Relaxed structures: Pnma Ca3AsN(100) on P42/mnm SnO2(100)

1 cell of Ca3AsN(100) on 4 of SnO2(100), with [001] along [001]; the film is strained by +0.1% and −4.3% in the plane and +1.6% along its normal. The learned potential PET-MAD placed the film on the substrate, for up to three pairs of terminations. DFT then relaxed up to 6 Å on each side of the interface, with the rest of the substrate held and the rest of the film rigid, and the same atoms of each slab alone.

The interface (14 As, 42 Ca, 14 N, 64 O and 32 Sn atoms), relaxed in r2SCAN+rVV10:
166
Lattice="6.4097 0 0 0 9.5039 0 0 0 57.6" pbc="T T F"
O 3.204 1.725 7.292
O 6.409 1.725 7.292
O 3.204 6.477 7.292
O 6.409 6.477 7.292
Sn 1.601 2.321 8.326
Sn 4.806 2.321 8.326
Sn 1.601 7.073 8.326
Sn 4.806 7.073 8.326
O 0 3.425 9.185
O 3.205 3.425 9.185
O 0 8.177 9.185
O 3.205 8.177 9.185
O 1.601 0.973 9.843
O 4.806 0.973 9.843
O 1.601 5.725 9.843
O 4.806 5.725 9.843
Sn 3.203 0.005 10.728
Sn 6.408 0.005 10.728
Sn 3.203 4.757 10.728
Sn 6.408 4.757 10.728
O 1.601 3.822 11.636
O 4.806 3.822 11.636
O 1.601 8.574 11.636
O 4.806 8.574 11.636
O 0 1.451 12.187
O 3.205 1.451 12.187
O 0 6.203 12.187
O 3.205 6.203 12.187
Sn 1.602 2.376 13.1
Sn 4.807 2.376 13.1
Sn 1.602 7.128 13.1
Sn 4.807 7.128 13.1
O 0 3.3 14.024
O 3.205 3.3 14.024
O 0 8.052 14.024
O 3.205 8.052 14.024
O 1.602 0.923 14.552
O 4.807 0.923 14.552
O 1.602 5.676 14.552
O 4.807 5.676 14.552
Sn 0 0 15.476
Sn 3.205 0 15.476
Sn 0 4.752 15.476
Sn 3.205 4.752 15.476
O 1.602 3.828 16.399
O 4.807 3.828 16.399
O 1.602 8.58 16.399
O 4.807 8.58 16.399
O 0 1.452 16.928
O 3.205 1.452 16.928
O 0 6.204 16.928
O 3.205 6.204 16.928
Sn 1.602 2.376 17.852
Sn 4.807 2.376 17.852
Sn 1.602 7.128 17.852
Sn 4.807 7.128 17.852
O 0 3.3 18.775
O 3.205 3.3 18.775
O 0 8.052 18.775
O 3.205 8.052 18.775
O 1.602 0.923 19.304
O 4.807 0.923 19.304
O 1.602 5.676 19.304
O 4.807 5.676 19.304
Sn 0 0 20.228
Sn 3.205 0 20.228
Sn 0 4.752 20.228
Sn 3.205 4.752 20.228
O 4.8 8.585 21.148
O 1.608 3.825 21.17
O 4.801 3.822 21.166
O 1.61 8.582 21.152
O 3.195 1.427 21.731
O 0.004 6.172 21.728
O 3.202 6.193 21.713
O 0.008 1.404 21.75
Sn 1.612 2.371 22.624
Sn 4.796 2.368 22.611
Sn 1.617 7.144 22.598
Sn 4.794 7.15 22.586
O 0.002 8.11 23.437
O 0.001 3.339 23.487
O 3.2 3.347 23.576
O 3.205 8.115 23.574
O 4.797 5.826 24.143
O 4.794 1.046 24.175
O 1.607 5.859 24.217
O 1.605 1.132 24.314
Sn 6.393 4.76 24.876
Sn 6.405 9.473 24.88
Sn 3.23 4.726 25.063
Sn 3.235 9.418 25.173
O 4.903 4.113 26.08
O 1.457 8.688 26.066
O 4.962 8.789 26.099
O 1.473 4.199 26.168
Ca 1.805 6.769 27.448
Ca 1.845 2.214 27.455
Ca 5.838 4.347 28.244
Ca 6.011 9.09 28.249
N 6.359 2.002 28.687
N 6.343 6.702 28.71
As 2.901 9.188 29.063
As 2.946 4.411 29.199
Ca 4.507 1.931 30.186
Ca 4.482 6.831 30.173
Ca 1.256 2.088 30.639
Ca 1.234 6.621 30.655
N 3.098 2.009 32.188
Ca 3.247 4.382 32.159
N 3.093 6.762 32.184
Ca 2.934 9.135 32.157
As 6.264 9.133 32.168
As 6.348 4.373 32.409
Ca 4.889 1.84 33.649
Ca 4.89 6.926 33.648
Ca 1.685 2.174 34.069
Ca 1.686 6.591 34.072
As 3.118 9.135 35.437
Ca 6.09 4.383 35.522
N 6.284 2.006 35.558
N 6.284 6.759 35.559
Ca 0.069 9.134 35.595
As 3.042 4.382 35.68
Ca 4.475 1.84 37.046
Ca 4.472 6.925 37.045
Ca 1.27 2.174 37.466
Ca 1.267 6.591 37.471
As 6.247 9.135 38.835
Ca 3.274 4.383 38.919
N 3.079 2.007 38.955
N 3.078 6.758 38.957
Ca 2.885 9.134 38.992
As 6.322 4.382 39.078
Ca 4.889 1.84 40.444
Ca 4.89 6.926 40.443
Ca 1.685 2.174 40.864
Ca 1.686 6.591 40.867
As 3.118 9.135 42.232
Ca 6.09 4.383 42.317
N 6.284 2.006 42.353
N 6.284 6.759 42.354
Ca 0.069 9.134 42.39
As 3.042 4.382 42.475
Ca 4.475 1.84 43.841
Ca 4.472 6.925 43.84
Ca 1.27 2.174 44.261
Ca 1.267 6.591 44.266
As 6.26 9.136 45.569
N 3.068 1.997 45.728
N 3.068 6.767 45.729
Ca 2.899 9.135 45.746
Ca 3.239 4.382 45.75
As 6.354 4.382 45.837
Ca 4.944 1.883 47.134
Ca 4.944 6.88 47.133
Ca 1.711 2.095 47.704
Ca 1.714 6.667 47.706
As 3.236 4.382 48.947
As 3.227 9.137 48.862
N 6.175 1.98 49.133
Ca 6.395 4.382 49.127
N 6.175 6.782 49.133
Ca 0.161 9.134 49.228
Ca 4.295 1.984 50.279
Ca 4.295 6.785 50.279

The strained slab of Pnma Ca3AsN(100) alone (14 As, 42 Ca and 14 N atoms), relaxed in r2SCAN+rVV10:
70
Lattice="6.4097 0 0 0 9.5039 0 0 0 35.84" pbc="T T F"
Ca 1.915 2.035 6.597
Ca 1.915 6.747 6.597
N 0.017 2.039 7.728
Ca 6.03 4.39 7.656
N 0.017 6.741 7.728
Ca 6.197 9.142 7.75
As 2.949 9.143 7.905
As 2.953 4.391 7.99
Ca 4.46 1.928 9.171
Ca 4.46 6.853 9.171
Ca 1.228 2.129 9.734
Ca 1.228 6.649 9.735
As 6.218 9.142 11.009
N 3.1 2.023 11.128
Ca 3.26 4.39 11.132
N 3.1 6.756 11.129
Ca 2.935 9.142 11.136
As 6.311 4.39 11.275
Ca 4.903 1.847 12.613
Ca 4.904 6.933 12.612
Ca 1.698 2.181 13.034
Ca 1.7 6.598 13.037
As 3.131 9.142 14.402
N 6.298 2.014 14.523
Ca 6.103 4.39 14.486
N 6.298 6.766 14.524
As 3.056 4.389 14.645
Ca 0.083 9.142 14.559
Ca 4.489 1.847 16.011
Ca 4.486 6.932 16.009
Ca 1.284 2.181 16.431
Ca 1.281 6.599 16.435
As 6.261 9.142 17.799
N 3.093 2.015 17.92
Ca 3.287 4.39 17.884
N 3.092 6.765 17.921
As 6.336 4.389 18.043
Ca 2.899 9.142 17.956
Ca 4.903 1.847 19.408
Ca 4.904 6.933 19.407
Ca 1.698 2.181 19.829
Ca 1.7 6.598 19.832
As 3.131 9.142 21.197
N 6.298 2.014 21.318
Ca 6.103 4.39 21.281
N 6.298 6.766 21.319
As 3.056 4.389 21.44
Ca 0.083 9.142 21.354
Ca 4.489 1.847 22.805
Ca 4.486 6.932 22.804
Ca 1.284 2.181 23.226
Ca 1.281 6.599 23.23
As 6.274 9.143 24.534
N 3.082 2.004 24.692
Ca 3.253 4.39 24.715
N 3.082 6.774 24.693
Ca 2.913 9.142 24.711
As 6.368 4.389 24.802
Ca 4.958 1.89 26.098
Ca 4.958 6.887 26.098
Ca 1.724 2.102 26.669
Ca 1.727 6.674 26.671
As 3.24 9.144 27.826
As 3.25 4.389 27.912
N 6.188 1.987 28.097
Ca 6.409 4.389 28.091
N 6.189 6.79 28.097
Ca 0.175 9.141 28.193
Ca 4.308 1.992 29.244
Ca 4.309 6.792 29.244

The interface (14 As, 42 Ca, 14 N, 64 O and 32 Sn atoms), relaxed in r2SCAN+rVV10:
166
Lattice="6.4097 0 0 0 9.5039 0 0 0 57.6" pbc="T T F"
O 3.204 1.725 7.266
O 6.409 1.725 7.266
O 3.204 6.477 7.266
O 6.409 6.477 7.266
Sn 1.601 2.321 8.3
Sn 4.806 2.321 8.3
Sn 1.601 7.073 8.3
Sn 4.806 7.073 8.3
O 0 3.425 9.159
O 3.205 3.425 9.159
O 0 8.177 9.159
O 3.205 8.177 9.159
O 1.601 0.973 9.817
O 4.806 0.973 9.817
O 1.601 5.725 9.817
O 4.806 5.725 9.817
Sn 3.203 0.005 10.702
Sn 6.408 0.005 10.702
Sn 3.203 4.757 10.702
Sn 6.408 4.757 10.702
O 1.601 3.822 11.609
O 4.806 3.822 11.609
O 1.601 8.574 11.609
O 4.806 8.574 11.609
O 0 1.451 12.161
O 3.205 1.451 12.161
O 0 6.203 12.161
O 3.205 6.203 12.161
Sn 1.602 2.376 13.074
Sn 4.807 2.376 13.074
Sn 1.602 7.128 13.074
Sn 4.807 7.128 13.074
O 0 3.3 13.997
O 3.205 3.3 13.997
O 0 8.052 13.997
O 3.205 8.052 13.997
O 1.602 0.923 14.526
O 4.807 0.923 14.526
O 1.602 5.676 14.526
O 4.807 5.676 14.526
Sn 0 0 15.45
Sn 3.205 0 15.45
Sn 0 4.752 15.45
Sn 3.205 4.752 15.45
O 1.602 3.828 16.373
O 4.807 3.828 16.373
O 1.602 8.58 16.373
O 4.807 8.58 16.373
O 0 1.452 16.902
O 3.205 1.452 16.902
O 0 6.204 16.902
O 3.205 6.204 16.902
Sn 1.602 2.376 17.826
Sn 4.807 2.376 17.826
Sn 1.602 7.128 17.826
Sn 4.807 7.128 17.826
O 0 3.3 18.749
O 3.205 3.3 18.749
O 0 8.052 18.749
O 3.205 8.052 18.749
O 1.602 0.923 19.278
O 4.807 0.923 19.278
O 1.602 5.676 19.278
O 4.807 5.676 19.278
Sn 0 0 20.201
Sn 3.205 0 20.201
Sn 0 4.752 20.201
Sn 3.205 4.752 20.201
O 1.597 3.834 21.149
O 4.813 3.842 21.144
O 1.597 8.597 21.14
O 4.813 8.588 21.144
O 3.216 1.432 21.683
O 6.399 1.453 21.668
O 0.012 6.208 21.664
O 3.194 6.188 21.678
Sn 1.594 2.365 22.574
Sn 4.818 2.377 22.577
Sn 1.591 7.138 22.571
Sn 4.818 7.126 22.567
O 3.216 3.312 23.478
O 3.196 8.064 23.469
O 6.403 3.31 23.575
O 0.007 8.064 23.576
O 4.827 5.734 24.04
O 1.586 0.991 24.066
O 4.801 1.059 24.183
O 1.611 5.821 24.176
Sn 3.203 4.754 24.856
Sn 3.21 9.494 24.861
Sn 0.029 4.703 25.072
Sn 6.376 9.432 25.112
O 1.753 3.881 26.009
O 4.641 8.584 26.01
O 4.62 4.556 26.275
O 1.821 9.292 26.294
Ca 1.199 1.99 27.288
Ca 5.225 6.729 27.358
Ca 3.251 4.284 28.25
Ca 3.23 9.055 28.253
N 3.01 1.931 28.683
N 3.413 6.669 28.722
As 0.024 4.313 29.132
As 6.359 9.114 29.103
Ca 1.522 6.74 30.13
Ca 4.796 1.977 30.313
Ca 1.626 1.872 30.459
Ca 4.678 6.609 30.633
Ca 0.16 4.316 32.128
N 0.04 1.94 32.192
N 0.066 6.686 32.178
As 3.229 9.068 32.157
Ca 6.29 9.064 32.155
As 3.306 4.287 32.34
Ca 1.847 1.768 33.635
Ca 1.846 6.854 33.636
Ca 5.052 2.103 34.06
Ca 5.051 6.519 34.057
As 0.074 9.062 35.425
N 3.241 1.935 35.547
Ca 3.046 4.311 35.509
N 3.241 6.687 35.545
Ca 3.436 9.063 35.582
As 6.409 4.311 35.668
Ca 1.429 1.768 37.032
Ca 1.431 6.853 37.033
Ca 4.633 2.102 37.458
Ca 4.637 6.52 37.454
As 3.204 9.062 38.822
N 0.035 1.936 38.944
Ca 0.23 4.311 38.907
N 0.036 6.686 38.943
Ca 6.251 9.063 38.979
As 3.279 4.311 39.065
Ca 1.847 1.768 40.43
Ca 1.846 6.854 40.431
Ca 5.052 2.103 40.855
Ca 5.051 6.519 40.852
As 0.074 9.062 42.219
N 3.241 1.935 42.342
Ca 3.046 4.311 42.304
N 3.241 6.687 42.34
Ca 3.436 9.063 42.377
As 6.409 4.311 42.463
Ca 1.429 1.768 43.827
Ca 1.431 6.853 43.828
Ca 4.637 6.52 44.248
Ca 4.633 2.102 44.253
As 3.2 9.103 45.647
N 0.053 1.925 45.696
Ca 0.213 4.307 45.721
N 0.002 6.687 45.711
As 3.268 4.309 45.818
Ca 6.313 9.054 45.76
Ca 1.833 6.773 47.139
Ca 4.812 2.029 47.317
Ca 1.65 1.851 47.491
Ca 4.972 6.58 47.686
As 0.077 4.256 48.899
As 0.064 9.045 48.873
N 3.007 6.674 49.149
N 3.535 1.912 49.214
Ca 3.178 4.27 49.193
Ca 3.293 9.054 49.192
Ca 5.445 1.914 50.34
Ca 1.107 6.674 50.267

The strained slab of Pnma Ca3AsN(100) alone (14 As, 42 Ca and 14 N atoms), relaxed in r2SCAN+rVV10:
70
Lattice="6.4097 0 0 0 9.5039 0 0 0 35.84" pbc="T T F"
Ca 1.008 1.957 6.516
Ca 5.401 6.699 6.594
N 2.937 1.962 7.631
Ca 3.194 4.322 7.672
N 3.482 6.7 7.702
Ca 3.295 9.103 7.671
As 6.405 9.116 7.939
As 0.012 4.322 7.972
Ca 1.504 6.789 9.178
Ca 4.839 2.009 9.379
Ca 1.674 1.857 9.535
Ca 4.645 6.612 9.719
As 3.21 9.07 11.018
N 0.024 1.946 11.147
Ca 0.168 4.322 11.106
N 0.067 6.686 11.136
As 3.282 4.272 11.187
Ca 6.28 9.069 11.151
Ca 1.851 1.771 12.614
Ca 1.851 6.857 12.615
Ca 5.057 2.106 13.039
Ca 5.055 6.522 13.036
As 0.079 9.066 14.403
N 3.245 1.938 14.525
Ca 3.051 4.314 14.488
N 3.245 6.69 14.524
As 0.003 4.314 14.646
Ca 3.44 9.066 14.561
Ca 1.433 1.772 16.011
Ca 1.436 6.857 16.012
Ca 4.638 2.105 16.437
Ca 4.641 6.523 16.432
As 3.208 9.066 17.801
N 0.039 1.939 17.923
Ca 0.235 4.314 17.885
N 0.04 6.689 17.922
As 3.283 4.315 18.044
Ca 6.256 9.066 17.958
Ca 1.851 1.771 19.409
Ca 1.851 6.857 19.41
Ca 5.057 2.106 19.833
Ca 5.055 6.522 19.831
As 0.079 9.066 21.198
N 3.245 1.938 21.32
Ca 3.051 4.314 21.283
N 3.245 6.69 21.319
As 0.003 4.314 21.441
Ca 3.44 9.066 21.356
Ca 1.433 1.772 22.806
Ca 1.436 6.857 22.807
Ca 4.638 2.105 23.232
Ca 4.641 6.523 23.227
As 3.205 9.107 24.626
N 0.058 1.929 24.675
Ca 0.218 4.311 24.7
N 0.006 6.691 24.69
Ca 6.318 9.057 24.739
As 3.272 4.312 24.796
Ca 1.837 6.776 26.118
Ca 4.817 2.032 26.296
Ca 1.655 1.854 26.47
Ca 4.976 6.583 26.665
As 0.082 4.26 27.877
As 0.068 9.049 27.852
N 3.012 6.678 28.128
N 3.539 1.915 28.193
Ca 3.182 4.274 28.172
Ca 3.298 9.058 28.171
Ca 1.112 6.678 29.246
Ca 5.45 1.917 29.318
